Relaxed structures from a DFT study of S substituting for Si at the (110) twin boundary in MnP-type NiSi

They can include metastable forms and reference structures, such as a clean host or a free molecule. Learned potentials proposed many of the starting structures, and made any amorphous part.

A bicrystal and its third vector (Ni72SSi71), relaxed in r2SCAN:
144
Lattice="5.5689 6.1081 0.0015 -5.5689 6.1081 0.0036 -0.0047 0.0105 25.0705" pbc="T T T"
Ni -0.308 5.519 0.006
Ni -0.31 11.628 0.01
Si -0.964 3.302 0.41
Si -0.962 9.408 0.413
Si -1.761 6.999 0.977
Si 3.806 6.998 0.976
Ni 0.384 1.611 1.331
Ni -2.456 4.823 1.301
Ni 3.11 4.822 1.298
Ni 0.386 7.717 1.337
Si -4.614 5.465 1.924
Si 0.952 5.465 1.934
Si 1.887 3.074 2.233
Si 1.892 9.181 2.236
Ni -0.348 3.76 2.73
Ni -0.34 9.863 2.728
Ni -3.112 6.895 2.868
Ni 2.456 6.893 2.874
Si -0.904 1.534 3.268
Si -0.907 7.638 3.274
Si -1.853 5.164 3.633
Si 3.731 5.162 3.613
Ni -2.443 2.944 4.195
Ni -5.22 5.921 4.154
Ni 0.337 5.921 4.172
Ni -2.441 9.05 4.191
Si 0.943 3.662 4.64
Si 0.943 9.779 4.65
Si -3.714 7.346 5.091
Si 1.849 7.352 5.091
Ni -0.343 1.973 5.522
Ni 2.453 5.092 5.537
Ni -0.347 8.08 5.526
Ni -3.119 5.092 5.579
Si -0.919 5.826 6.107
Si 4.649 5.808 6.066
Si -1.872 3.366 6.455
Si -1.866 9.48 6.455
Ni 0.329 4.088 6.951
Ni -2.455 7.213 7.013
Ni 3.127 7.204 6.995
Ni 0.326 10.192 6.957
Si 0.919 1.83 7.436
Si 0.91 7.919 7.439
Si 1.882 5.479 7.796
Si -3.736 5.504 7.877
Ni 5.217 6.232 8.336
Ni 2.435 3.257 8.366
Ni -0.322 6.196 8.377
Ni 2.418 9.345 8.371
Si -0.976 3.98 8.871
Si -0.94 10.128 8.914
Si -1.899 7.63 9.275
Si 3.712 7.651 9.254
Ni 0.33 2.283 9.655
Ni 0.3 8.402 9.653
Ni -2.454 5.408 9.791
Ni 3.093 5.397 9.79
Si -4.686 6.09 10.297
S 0.961 6.12 10.371
Si 1.87 3.628 10.593
Si 1.819 9.825 10.607
Ni -0.328 4.325 11.186
Ni -3.189 7.538 11.226
Ni 2.436 7.572 11.177
Ni -0.334 10.458 11.258
Si -1.013 2.189 11.554
Si -1.05 8.286 11.57
Si -1.841 5.843 12.113
Si 3.764 5.897 12.168
Ni -2.496 3.651 12.534
Ni 3.077 3.678 12.527
Ni 0.312 0.614 12.559
Ni 0.279 6.695 12.552
Si 0.954 2.831 12.962
Si 0.942 8.927 12.959
Si -3.812 5.237 13.516
Si 1.757 5.243 13.552
Ni 2.445 7.415 13.849
Ni -0.389 4.518 13.873
Ni -3.111 7.417 13.854
Ni -0.395 10.632 13.885
Si -0.951 6.771 14.471
Si 4.605 6.784 14.479
Si -1.893 3.052 14.772
Si -1.897 9.167 14.783
Ni 0.344 2.377 15.278
Ni 0.336 8.489 15.281
Ni -2.463 5.342 15.4
Ni 3.109 5.345 15.42
Si 0.896 4.597 15.821
Si 0.9 10.714 15.818
Si -3.723 7.075 16.179
Si 1.84 7.08 16.18
Ni 2.436 3.189 16.741
Ni -0.354 6.32 16.705
Ni 5.216 6.322 16.707
Ni 2.434 9.3 16.735
Si -0.953 2.47 17.19
Si -0.949 8.575 17.2
Si -1.866 4.898 17.627
Si 3.705 4.898 17.637
Ni 0.332 4.166 18.076
Ni -2.456 7.156 18.124
Ni 3.112 7.156 18.123
Ni 0.334 10.275 18.074
Si -4.652 6.437 18.617
Si 0.915 6.437 18.611
Si 1.852 2.768 19.004
Si 1.853 8.876 19.001
Ni -0.345 2.047 19.491
Ni -3.135 5.038 19.541
Ni 2.434 5.039 19.546
Ni -0.345 8.157 19.499
Si -0.939 4.305 19.982
Si -0.937 10.413 19.989
Si -1.851 6.737 20.425
Si 3.719 6.736 20.424
Ni -2.449 2.883 20.91
Ni -5.235 6.011 20.875
Ni 0.334 6.01 20.876
Ni -2.449 8.992 20.917
Si 0.925 2.126 21.438
Si 0.925 8.235 21.438
Si -3.699 4.602 21.798
Si 1.869 4.603 21.802
Ni -0.337 3.859 22.207
Ni -0.337 9.967 22.213
Ni -3.139 6.828 22.343
Ni 2.429 6.829 22.34
Si -0.904 6.147 22.837
Si 4.664 6.147 22.834
Si -1.841 2.427 23.14
Si -1.841 8.534 23.146
Ni -2.408 4.684 23.736
Ni 3.161 4.683 23.736
Ni 0.317 1.788 23.766
Ni 0.317 7.896 23.768
Si 1.015 3.965 24.099
Si 1.014 10.073 24.098
Si -3.757 6.377 24.662
Si 1.813 6.376 24.658
Ni -3.103 8.595 25.067
Ni 2.466 8.594 25.063
